Relaxed surfaces of C3Ta4Au2 (P-3m1)

Miller indices refer to the conventional cell with roughly a = 3.1 Å, c = 14.3 Å. A slab's termination, or an adsorbate's site, needn't be the most stable one. Unless it was free, the lattice is the bulk crystal's, which may come from another functional.

A (0001) slab (2 Au, 3 C and 4 Ta atoms), relaxed in r2SCAN:
9
Lattice="3.1444 0 0 -1.5722 2.7231 0 0 0 26.8533" pbc="T T F"
Au 1.572 0.908 7.465
Ta 0 0 9.636
C 0 1.815 10.816
Ta 1.572 0.908 12.098
C 0 0 13.427
Ta 0 1.815 14.755
C 1.572 0.908 16.037
Ta 0 0 17.217
Au 0 1.815 19.389
